Relaxed structures from a DFT study of the gas-phase protolysis WF6 + CH3OH → W(CH3O)F5 + HF

They can include metastable forms and fragments. Learned potentials proposed many of the starting structures.

A free molecule (1 C, 5 F, 3 H, 1 O and 1 W atoms, singlet), relaxed in ωB97X-D3(BJ):
11
pbc="F F F"
W -0.539 1.059 0.201
C 0.78 -1.723 -0.216
H 0.124 -2.523 -0.59
H 1.403 -1.327 -1.033
H 1.413 -2.103 0.598
O -0.025 -0.675 0.285
F -1.891 0.687 -1.01
F -1.773 0.921 1.566
F 0.725 1.586 1.447
F 0.693 1.247 -1.182
F -0.91 2.853 -0.067
